Relaxed structures from a DFT study of interstitial H near the interface of SiO2 on Si(001) (model 2)

They can include metastable forms and reference structures, such as a clean host or a free molecule. Learned potentials proposed many of the starting structures, and made any amorphous part.

A periodic cell (H7O84Si167, net moment 1 μB), relaxed in r2SCAN:
258
Lattice="12.1738 0 0 0 12.1738 0 0.0833 -0.0539 29.9199" pbc="T T T"
Si 10.339 3.546 0.16
Si 8.918 6.723 0.489
Si 4.218 5.259 0.645
Si 7.03 10.612 0.559
Si 0.903 0.397 0.799
O 7.628 7.619 0.942
H 3.619 1.217 0.989
Si 0.195 4.149 1.149
O 3.941 6.79 1.089
Si 11.044 7.727 1.107
O 2.007 11.409 1.136
Si 5.002 1.723 1.216
Si 10.842 11.68 1.201
O 9.142 3.549 1.296
O 2.962 9.086 1.87
Si 8.63 4.909 2.107
Si 7.227 8.768 2.058
Si 6.145 12.141 2.226
Si 1.105 2.315 2.273
Si 4.739 3.731 2.349
Si 12.036 6.075 2.439
Si 3.527 7.646 2.421
Si 10.943 9.678 2.429
Si 2.476 10.547 2.445
Si 9.829 1.043 2.57
Si 6.717 4.345 3.496
Si 5.51 8.024 3.601
Si 9.005 9.204 3.638
Si 4.312 11.483 3.615
Si 7.866 0.615 3.692
Si 2.934 3.002 3.654
Si 1.769 6.679 3.688
Si 11.574 1.847 3.82
Si 10.237 5.48 3.776
Si 0.587 10.232 3.807
Si 6.089 6.132 4.927
Si 3.651 1.169 4.963
Si 7.283 2.515 4.953
Si 2.366 4.838 5.032
Si 9.623 7.356 5.038
Si 10.919 3.678 5.125
Si 4.876 9.741 5.072
Si 8.449 10.976 5.07
Si 12.178 12.136 5.09
Si 1.183 8.439 5.152
Si 5.466 1.851 6.329
Si 4.251 5.476 6.319
Si 1.855 0.571 6.399
Si 9.079 3.041 6.412
Si 7.839 6.709 6.406
Si 11.476 7.892 6.433
Si 3.043 9.103 6.425
Si 6.663 10.351 6.447
Si 10.314 11.552 6.403
Si 0.578 4.275 6.456
Si 6.071 0.034 7.739
Si 4.851 3.659 7.721
Si 9.712 1.205 7.757
Si 1.217 2.408 7.754
Si 8.477 4.875 7.763
Si 12.12 6.088 7.81
Si 3.644 7.275 7.752
Si 7.251 8.521 7.789
Si 10.917 9.739 7.78
Si 2.439 10.938 7.78
Si 7.898 0.596 9.114
Si 11.559 1.788 9.114
Si 3.034 3.039 9.113
Si 6.663 4.254 9.125
Si 1.804 6.713 9.127
Si 5.433 7.912 9.144
Si 9.088 9.128 9.129
Si 0.591 10.342 9.126
Si 4.263 11.586 9.117
Si 10.298 5.464 9.153
Si 3.639 1.211 10.497
Si 7.268 2.399 10.472
Si 10.925 3.606 10.467
Si 2.419 4.874 10.462
Si 6.076 6.097 10.485
Si 9.711 7.322 10.492
Si 1.204 8.54 10.511
Si 4.847 9.767 10.489
Si 8.505 10.956 10.493
Si 12.169 12.146 10.516
Si 9.1 2.967 11.819
Si 0.581 4.253 11.796
Si 4.253 5.481 11.823
Si 6.675 10.375 11.844
Si 1.835 0.572 11.883
Si 5.462 1.798 11.871
Si 7.895 6.734 11.854
Si 11.528 7.943 11.862
Si 3.025 9.192 11.87
Si 10.342 11.513 11.878
Si 8.489 4.831 13.1
Si 12.11 6.075 13.14
Si 3.675 7.339 13.143
Si 9.696 1.144 13.22
Si 1.229 2.447 13.151
Si 4.885 3.661 13.186
Si 7.337 8.607 13.22
Si 10.966 9.73 13.328
Si 6.017 12.134 13.27
Si 2.414 10.951 13.356
Si 1.793 6.739 14.386
Si 11.581 1.802 14.467
Si 3.064 3.043 14.511
Si 6.729 4.27 14.534
Si 10.26 5.429 14.477
Si 5.506 7.962 14.512
Si 7.856 0.523 14.605
Si 9.123 9.171 14.707
Si 0.586 10.355 14.776
Si 4.252 11.508 14.759
Si 2.53 4.985 15.709
Si 10.959 3.606 15.8
Si 6.345 6.207 15.819
Si 7.389 2.448 15.862
Si 9.393 7.12 15.876
Si 12.136 0.152 16.035
Si 3.65 1.291 15.973
Si 1.157 8.354 15.974
Si 4.855 9.572 16.12
Si 8.479 10.989 16.163
O 7.858 6.66 16.441
Si 0.598 4.493 16.978
Si 4.22 6.034 17.039
Si 11.483 7.303 17.127
Si 5.554 1.99 17.204
Si 9.335 2.612 17.207
Si 10.087 0.279 17.268
Si 3.212 8.224 17.295
Si 1.782 0.924 17.363
Si 6.748 9.953 17.548
O 12.108 5.868 17.618
O 5.318 3.335 18.091
H 2.153 11.963 18.246
O 6.005 0.843 18.255
Si 1.46 3.015 18.544
O 11.346 8.134 18.51
O 9.115 3.388 18.665
Si 4.28 4.408 18.716
O 3.017 8.524 18.904
O 2.898 3.618 19.05
Si 6.019 11.601 19.022
O 9.885 10.17 19.232
O 8.855 7.834 19.415
Si 7.302 8.386 19.351
Si 10.473 11.665 19.429
O 6.281 7.113 19.505
Si 10.255 8.646 19.561
O 4.53 11.347 19.622
O 0.508 2.945 19.855
O 12.05 11.69 19.865
O 4.902 4.934 20.116
Si 8.906 3.219 20.268
O 7.059 11.71 20.265
O 7.876 2.004 20.528
Si 2.956 8.314 20.51
H 7.093 9.203 20.568
O 9.635 0.092 20.683
Si 5.412 6.362 20.671
O 2.334 0.025 20.798
O 1.463 7.861 20.936
Si 8.102 0.487 21.042
O 10.32 2.854 20.953
O 8.298 4.52 21.028
O 4.104 7.27 21.007
O 10.996 8.624 20.986
Si 3.655 11.26 20.974
Si 11.896 2.731 21.241
O 3.232 9.728 21.228
Si 0.759 12.089 21.178
Si 12.221 7.864 21.723
O 0.172 1.283 21.8
O 11.729 6.329 21.816
O 6.35 6.013 21.957
O 4.563 11.713 22.223
O 0.678 10.932 22.275
O 0.079 3.808 22.374
Si 7.391 4.821 22.355
H 7.906 0.359 22.488
O 6.634 3.448 22.789
Si 12.025 5.271 22.989
O 0.163 8.583 23.181
Si 0.084 10.162 23.546
O 8.292 5.265 23.641
O 5.037 1.554 23.744
O 1.208 5.76 23.698
Si 4.63 -0.002 23.765
O 10.74 10.684 23.76
Si 6.169 2.63 24.109
O 10.862 5.354 24.096
O 3.167 11.944 24.424
O 5.722 11.347 24.613
Si 9.468 4.837 24.687
O 8.235 10.663 24.748
O 7.402 1.833 24.81
O 9.592 3.217 24.761
O 0.999 10.476 24.853
O 3.312 5.219 24.991
O 5.703 6.305 25.015
O 6.413 8.834 24.95
Si 9.767 11.083 24.988
O 9.754 0.536 25.133
O 5.532 3.697 25.131
Si 1.728 5.402 25.17
Si 6.768 10.364 25.333
Si 8.913 1.9 25.4
Si 4.799 5.064 25.531
Si 2.413 10.982 25.475
O 1.049 3.981 25.607
O 3.366 9.727 25.845
Si 6.113 7.583 25.914
O 9.266 5.5 26.166
O 1.365 6.635 26.161
O 10.327 10.175 26.204
O 2.976 2.459 26.558
O 0.496 1.572 26.812
Si 1.441 2.914 26.769
O 7.414 7.245 26.814
O 4.891 7.918 26.918
O 2.149 11.735 26.879
O 8.874 2.129 26.993
O 6.713 10.492 26.964
O 4.737 5.119 27.15
H 3.667 2.574 27.219
Si 3.78 9.029 27.255
Si 8.275 5.992 27.362
O 12.078 8.509 27.441
Si 1.164 7.456 27.545
Si 11.156 9.857 27.544
Si 0.908 0.231 27.661
O 7.316 4.72 27.672
O 11.988 11.225 27.839
O 2.472 8.346 27.903
O 5.482 2.877 28.138
O 1.208 3.711 28.145
Si 5.804 4.468 28.161
O 5.683 0.281 28.298
O 4.452 10.094 28.286
Si 5.904 10.837 28.353
O 9.104 12.068 28.361
Si 8.989 1.501 28.457
O 1.027 6.313 28.7
O 10.055 9.677 28.746
O 8.948 6.463 28.767
Si 6.035 1.663 29.076
H 10.157 4.539 29.075
O 1.282 0.733 29.158
O 7.638 1.863 29.271
O 10.278 2.077 29.261
Si 1.478 4.839 29.258
Si 9.361 10.951 29.547
O 3.069 4.769 29.605
O 5.637 5.136 29.624
H 11.962 7.992 29.86

A periodic cell (H7O84Si167, charge -1), relaxed in r2SCAN:
258
Lattice="12.1738 0 0 0 12.1738 0 0.0833 -0.0539 29.9199" pbc="T T T"
H 0.022 8.286 0.05
Si 9.161 6.805 0.4
Si 10.189 3.394 0.45
Si 7.039 10.608 0.565
Si 4.15 5.247 0.661
Si 0.869 0.41 0.803
O 7.82 7.635 0.893
H 3.606 1.146 0.973
O 3.9 6.786 1.099
Si 11.226 7.86 1.081
Si 4.962 1.708 1.224
Si 0.124 4.173 1.182
O 1.976 11.42 1.151
Si 10.794 11.772 1.242
Si 9.045 4.904 1.813
O 2.973 9.103 1.888
Si 7.316 8.736 2.014
Si 6.17 12.16 2.231
Si 9.792 1.441 2.272
Si 1.059 2.332 2.281
O 7.491 4.598 2.286
Si 4.593 3.695 2.373
Si 12.126 6.149 2.434
Si 3.549 7.664 2.434
Si 10.966 9.758 2.438
Si 2.479 10.568 2.452
Si 7.968 0.702 3.578
Si 6.519 4.268 3.567
Si 5.564 8.016 3.559
Si 9.039 9.217 3.631
Si 4.329 11.498 3.608
Si 2.845 2.972 3.688
Si 10.311 5.509 3.725
Si 1.817 6.706 3.726
Si 11.509 1.834 3.78
Si 0.602 10.26 3.828
Si 6.07 6.138 4.94
Si 3.646 1.165 4.974
Si 7.271 2.482 4.957
Si 9.637 7.354 5.01
Si 4.906 9.739 5.038
Si 8.48 11.041 4.995
Si 12.171 -0.007 5.081
Si 10.934 3.69 5.09
Si 2.361 4.841 5.054
Si 1.194 8.461 5.168
Si 5.461 1.844 6.338
Si 4.243 5.483 6.338
Si 1.845 0.584 6.398
Si 9.083 3.066 6.382
Si 7.849 6.717 6.386
Si 11.475 7.9 6.428
Si 3.068 9.118 6.416
Si 6.696 10.39 6.392
Si 10.317 11.565 6.389
Si 0.565 4.286 6.462
Si 6.074 0.032 7.733
Si 9.717 1.228 7.735
Si 4.859 3.663 7.723
Si 7.269 8.55 7.749
Si 1.221 2.422 7.756
Si 8.481 4.887 7.751
Si 12.118 6.102 7.811
Si 3.643 7.289 7.755
Si 10.917 9.751 7.769
Si 2.445 10.949 7.771
Si 7.906 0.61 9.097
Si 11.56 1.798 9.107
Si 3.039 3.049 9.112
Si 6.672 4.264 9.119
Si 10.296 5.475 9.148
Si 1.803 6.726 9.127
Si 5.451 7.933 9.118
Si 9.091 9.139 9.117
Si 0.594 10.348 9.114
Si 4.266 11.592 9.112
Si 3.647 1.219 10.492
Si 7.275 2.407 10.463
Si 10.927 3.615 10.46
Si 2.424 4.886 10.458
Si 6.085 6.115 10.468
Si 9.709 7.334 10.484
Si 1.203 8.55 10.507
Si 4.852 9.773 10.48
Si 8.511 10.969 10.48
Si 12.173 12.153 10.505
Si 9.104 2.974 11.814
Si 0.584 4.261 11.79
Si 4.261 5.495 11.812
Si 7.897 6.743 11.848
Si 6.68 10.386 11.833
Si 1.84 0.579 11.874
Si 5.469 1.807 11.864
Si 11.527 7.951 11.855
Si 3.029 9.197 11.861
Si 10.346 11.52 11.868
Si 1.233 2.453 13.143
Si 8.491 4.838 13.094
Si 12.111 6.082 13.133
Si 3.678 7.346 13.137
Si 9.7 1.15 13.213
Si 4.892 3.672 13.176
Si 7.339 8.616 13.211
Si 10.968 9.737 13.322
Si 2.419 10.957 13.346
Si 6.022 12.142 13.262
Si 1.796 6.744 14.379
Si 11.586 1.806 14.46
Si 3.069 3.051 14.5
Si 6.733 4.275 14.531
Si 10.262 5.434 14.471
Si 5.509 7.969 14.506
Si 7.86 0.528 14.6
Si 9.125 9.176 14.7
Si 0.591 10.359 14.767
Si 4.256 11.513 14.75
Si 2.531 4.989 15.701
Si 10.961 3.609 15.793
Si 6.347 6.213 15.813
Si 7.393 2.452 15.86
Si 9.395 7.125 15.87
Si 12.141 0.155 16.026
Si 3.655 1.296 15.962
Si 1.161 8.359 15.968
Si 4.856 9.577 16.114
Si 8.481 10.991 16.158
O 7.86 6.666 16.439
Si 0.599 4.497 16.97
Si 4.221 6.037 17.033
Si 11.486 7.307 17.119
Si 5.555 1.991 17.199
Si 9.342 2.608 17.202
Si 10.093 0.274 17.263
Si 3.213 8.228 17.291
Si 1.786 0.929 17.352
Si 6.748 9.955 17.543
O 12.111 5.873 17.612
O 5.313 3.333 18.09
H 2.158 11.973 18.242
O 6.004 0.844 18.252
Si 1.457 3.017 18.533
O 11.348 8.136 18.504
O 9.129 3.381 18.662
Si 4.275 4.411 18.709
O 3.021 8.528 18.901
O 2.892 3.623 19.048
Si 6.02 11.602 19.019
O 9.882 10.164 19.238
Si 7.303 8.385 19.345
O 8.855 7.828 19.406
Si 10.477 11.658 19.424
O 6.279 7.115 19.504
Si 10.255 8.639 19.559
O 4.532 11.351 19.624
O 0.497 2.934 19.838
O 12.053 11.674 19.863
O 4.897 4.935 20.109
Si 8.909 3.216 20.265
O 7.065 11.707 20.258
O 7.882 1.997 20.521
Si 2.958 8.317 20.508
H 7.1 9.202 20.564
O 9.643 0.094 20.676
Si 5.41 6.361 20.668
O 2.33 0.019 20.798
O 1.463 7.869 20.932
Si 8.108 0.482 21.039
O 10.32 2.868 20.965
O 8.279 4.513 21.009
O 4.102 7.269 21.004
O 10.992 8.605 20.985
Si 3.657 11.262 20.977
Si 11.899 2.73 21.235
O 3.239 9.728 21.228
Si 0.756 12.079 21.179
Si 12.224 7.858 21.726
O 0.165 1.278 21.789
O 11.75 6.319 21.821
O 6.346 6.008 21.952
O 4.561 11.722 22.224
Si 7.381 4.806 22.345
O 0.671 10.929 22.282
O 0.113 3.803 22.36
H 7.913 0.351 22.483
O 6.612 3.437 22.773
Si 12.046 5.258 22.995
O 0.161 8.581 23.18
O 8.298 5.233 23.619
Si 0.081 10.158 23.558
O 1.222 5.752 23.71
Si 4.625 -0.007 23.774
O 5.02 1.553 23.758
O 10.737 10.678 23.774
Si 6.165 2.623 24.106
O 10.864 5.321 24.08
O 3.166 11.921 24.429
O 5.723 11.337 24.604
Si 9.468 4.808 24.676
O 7.403 1.815 24.778
O 9.591 3.191 24.767
O 8.23 10.659 24.753
O 1.001 10.465 24.858
O 3.332 5.219 25.013
O 5.724 6.304 25.025
O 6.416 8.828 24.962
Si 9.762 11.072 25.009
O 5.553 3.698 25.133
O 9.752 0.523 25.152
Si 1.744 5.393 25.186
Si 6.764 10.36 25.344
Si 8.898 1.881 25.415
Si 4.823 5.064 25.55
Si 2.414 10.965 25.491
O 1.068 3.968 25.601
Si 6.132 7.579 25.934
O 3.36 9.704 25.861
O 9.25 5.482 26.135
O 1.371 6.626 26.171
O 10.314 10.15 26.214
O 2.985 2.465 26.59
O 0.509 1.558 26.794
Si 1.44 2.909 26.781
O 7.439 7.249 26.826
O 4.905 7.912 26.933
O 2.156 11.724 26.888
O 8.806 2.107 27
O 6.694 10.498 26.968
O 4.783 5.125 27.164
H 3.664 2.598 27.26
Si 3.78 9.01 27.275
Si 8.332 6.011 27.373
O 12.082 8.509 27.431
Si 1.151 7.44 27.561
Si 11.157 9.852 27.555
Si 0.91 0.228 27.665
O 7.356 4.778 27.778
O 11.985 11.226 27.817
O 2.476 8.312 27.919
O 5.519 2.89 28.14
O 1.179 3.702 28.145
Si 5.831 4.484 28.205
O 5.666 0.282 28.312
O 4.447 10.085 28.297
O 9.06 12.042 28.341
Si 5.898 10.838 28.37
Si 8.968 1.483 28.472
O 0.963 6.298 28.702
O 9.138 6.53 28.677
O 10.076 9.683 28.77
Si 6.022 1.666 29.095
O 1.281 0.728 29.157
H 10.171 4.3 29.199
O 7.623 1.843 29.31
O 10.235 2.016 29.293
Si 1.404 4.82 29.278
O 3.005 4.782 29.607
Si 9.37 10.967 29.558
O 5.582 5.119 29.664

A periodic cell (H7O84Si167, charge -1), relaxed in r2SCAN:
258
Lattice="12.1738 0 0 0 12.1738 0 0.0833 -0.0539 29.9199" pbc="T T T"
Si 8.901 6.849 0.491
Si 7.036 10.698 0.585
Si 4.217 5.272 0.657
Si 0.869 0.41 0.82
O 7.614 7.802 0.804
O 9.01 3.924 0.862
H 3.61 1.22 1.036
O 3.934 6.809 1.082
Si 11.056 7.782 1.112
Si 4.99 1.742 1.242
Si 0.163 4.145 1.152
O 1.98 11.42 1.151
Si 10.79 11.779 1.281
O 2.96 9.1 1.877
Si 8.602 5.021 2.036
Si 7.224 8.834 2.042
Si 6.171 0.024 2.268
Si 1.074 2.32 2.297
Si 9.742 1.373 2.376
Si 4.736 3.752 2.364
Si 12.028 6.09 2.42
Si 3.526 7.658 2.422
Si 10.94 9.733 2.43
Si 2.47 10.561 2.453
Si 6.749 4.334 3.473
Si 5.524 8.024 3.585
Si 9.013 9.197 3.636
Si 4.32 11.495 3.612
Si 7.968 0.632 3.669
Si 2.921 3.005 3.652
Si 10.236 5.43 3.735
Si 1.766 6.679 3.68
Si 11.51 1.791 3.795
Si 0.587 10.236 3.819
Si 7.296 2.495 4.937
Si 6.102 6.122 4.906
Si 3.651 1.174 4.964
Si 2.365 4.84 5.029
Si 9.625 7.322 5.004
Si 10.937 3.646 5.103
Si 1.183 8.434 5.148
Si 4.883 9.742 5.061
Si 8.451 10.98 5.058
Si 12.183 12.143 5.093
Si 5.477 1.851 6.316
Si 4.26 5.473 6.305
Si 1.858 0.569 6.399
Si 9.086 3.043 6.396
Si 0.575 4.268 6.448
Si 7.845 6.703 6.392
Si 11.471 7.873 6.416
Si 3.049 9.099 6.415
Si 6.672 10.349 6.436
Si 10.318 11.541 6.396
Si 6.073 0.03 7.728
Si 9.714 1.203 7.743
Si 4.856 3.655 7.71
Si 3.652 7.27 7.742
Si 1.222 2.406 7.751
Si 8.482 4.87 7.753
Si 12.122 6.08 7.802
Si 7.253 8.516 7.777
Si 10.917 9.725 7.767
Si 2.448 10.935 7.774
Si 7.902 0.594 9.102
Si 11.56 1.784 9.104
Si 3.04 3.036 9.105
Si 6.667 4.25 9.116
Si 10.299 5.46 9.146
Si 1.808 6.707 9.116
Si 5.44 7.905 9.136
Si 9.09 9.121 9.12
Si 0.594 10.332 9.113
Si 4.271 11.578 9.112
Si 3.644 1.206 10.489
Si 7.271 2.394 10.463
Si 10.927 3.601 10.459
Si 2.423 4.87 10.455
Si 6.079 6.091 10.479
Si 9.713 7.318 10.486
Si 1.209 8.534 10.502
Si 4.854 9.76 10.483
Si 8.509 10.952 10.483
Si 12.171 12.139 10.503
Si 9.102 2.963 11.813
Si 0.583 4.249 11.789
Si 4.256 5.476 11.819
Si 7.897 6.728 11.849
Si 6.681 10.37 11.838
Si 1.837 0.567 11.872
Si 5.465 1.794 11.864
Si 11.531 7.939 11.854
Si 3.03 9.186 11.862
Si 10.345 11.509 11.869
Si 1.231 2.442 13.143
Si 8.491 4.826 13.096
Si 12.112 6.07 13.133
Si 3.677 7.334 13.138
Si 9.699 1.14 13.213
Si 4.888 3.656 13.181
Si 7.34 8.603 13.215
Si 10.969 9.726 13.321
Si 2.417 10.947 13.347
Si 6.021 12.13 13.263
Si 1.794 6.734 14.38
Si 11.584 1.799 14.462
Si 3.065 3.039 14.504
Si 6.731 4.265 14.532
Si 10.262 5.426 14.473
Si 5.509 7.959 14.508
Si 7.86 0.52 14.6
Si 9.127 9.166 14.702
Si 0.589 10.352 14.769
Si 4.254 11.505 14.752
Si 2.53 4.98 15.703
Si 10.961 3.603 15.798
Si 6.347 6.204 15.814
Si 7.392 2.443 15.86
Si 9.395 7.116 15.872
Si 12.142 0.15 16.03
Si 3.652 1.288 15.968
Si 1.158 8.351 15.968
Si 4.855 9.57 16.114
Si 8.483 10.986 16.157
O 7.86 6.657 16.44
Si 0.599 4.491 16.975
Si 4.22 6.032 17.032
Si 11.485 7.3 17.123
Si 5.554 1.988 17.2
Si 9.338 2.606 17.206
Si 10.093 0.274 17.264
Si 3.21 8.221 17.289
Si 1.784 0.925 17.361
Si 6.748 9.956 17.541
O 12.112 5.866 17.617
O 5.318 3.334 18.087
H 2.154 11.967 18.25
O 5.997 0.845 18.261
Si 1.462 3.017 18.543
O 11.348 8.129 18.509
O 9.116 3.378 18.667
Si 4.281 4.41 18.711
O 3.01 8.522 18.899
Si 6.019 11.601 19.02
O 2.901 3.62 19.051
O 9.891 10.168 19.234
Si 7.302 8.391 19.341
O 8.854 7.835 19.411
Si 10.481 11.662 19.426
O 6.276 7.121 19.491
Si 10.256 8.642 19.56
O 4.533 11.343 19.631
O 0.511 2.95 19.856
O 12.056 11.685 19.87
O 4.908 4.937 20.109
Si 8.908 3.217 20.272
O 7.067 11.708 20.257
O 7.881 2 20.541
Si 2.95 8.312 20.505
H 7.093 9.203 20.563
O 9.643 0.094 20.677
Si 5.414 6.369 20.66
O 2.336 0.022 20.81
O 1.459 7.856 20.937
Si 8.109 0.479 21.043
O 10.324 2.862 20.958
O 8.294 4.52 21.023
O 4.101 7.269 20.999
O 10.994 8.616 20.987
Si 3.656 11.255 20.982
Si 11.9 2.737 21.244
O 3.225 9.724 21.225
Si 0.759 12.087 21.186
Si 12.22 7.861 21.73
O 0.173 1.287 21.799
O 11.729 6.327 21.829
O 6.359 6.034 21.944
O 4.565 11.697 22.233
Si 7.38 4.824 22.346
O 0.669 10.938 22.29
O 0.087 3.81 22.378
H 7.914 0.336 22.486
O 6.582 3.467 22.75
Si 12.023 5.27 23.005
O 0.163 8.586 23.183
O 8.28 5.24 23.64
Si 0.081 10.163 23.564
O 5.006 1.561 23.729
O 1.202 5.764 23.715
Si 4.623 -0.002 23.774
O 10.736 10.678 23.782
Si 6.145 2.638 24.075
O 10.848 5.343 24.097
O 3.161 11.936 24.429
O 5.723 11.361 24.623
O 7.398 1.827 24.712
Si 9.454 4.83 24.7
O 9.585 3.214 24.789
O 8.226 10.662 24.767
O 1.003 10.471 24.865
O 3.32 5.236 24.996
O 5.715 6.31 25.031
O 6.401 8.843 24.979
Si 9.759 11.08 25.012
O 9.744 0.535 25.133
O 5.536 3.701 25.117
Si 1.733 5.408 25.187
Si 8.876 1.888 25.382
Si 6.759 10.375 25.36
Si 4.807 5.067 25.539
Si 2.414 10.981 25.495
O 1.062 3.984 25.614
Si 6.113 7.587 25.941
O 3.37 9.729 25.864
O 9.252 5.515 26.166
O 1.364 6.641 26.175
O 10.315 10.169 26.224
O 2.994 2.469 26.555
O 0.512 1.576 26.814
Si 1.456 2.918 26.78
O 7.415 7.254 26.841
O 4.882 7.911 26.936
O 2.156 11.742 26.891
O 8.722 2.091 26.963
O 6.698 10.514 26.985
H 3.678 2.573 27.227
O 4.745 5.113 27.154
Si 3.777 9.028 27.279
Si 8.281 6 27.387
O 12.069 8.508 27.452
Si 1.155 7.455 27.566
Si 11.151 9.862 27.569
Si 0.91 0.237 27.677
O 7.319 4.728 27.684
O 11.995 11.227 27.826
O 2.463 8.351 27.917
O 5.481 2.885 28.154
O 1.232 3.713 28.153
Si 5.809 4.473 28.18
O 5.629 0.292 28.303
O 4.451 10.086 28.31
Si 8.952 1.51 28.439
Si 5.893 10.855 28.385
O 9.13 12.081 28.358
O 1.026 6.309 28.712
H 10.5 4.582 28.792
O 8.969 6.459 28.785
O 10.065 9.702 28.78
Si 6.011 1.661 29.098
O 10.255 2.166 29.128
O 1.269 0.737 29.172
O 7.614 1.823 29.29
Si 1.478 4.834 29.284
O 3.072 4.775 29.615
O 5.636 5.155 29.633
Si 9.388 10.997 29.58
Si 10.448 3.602 29.903
H 11.993 8.032 29.873
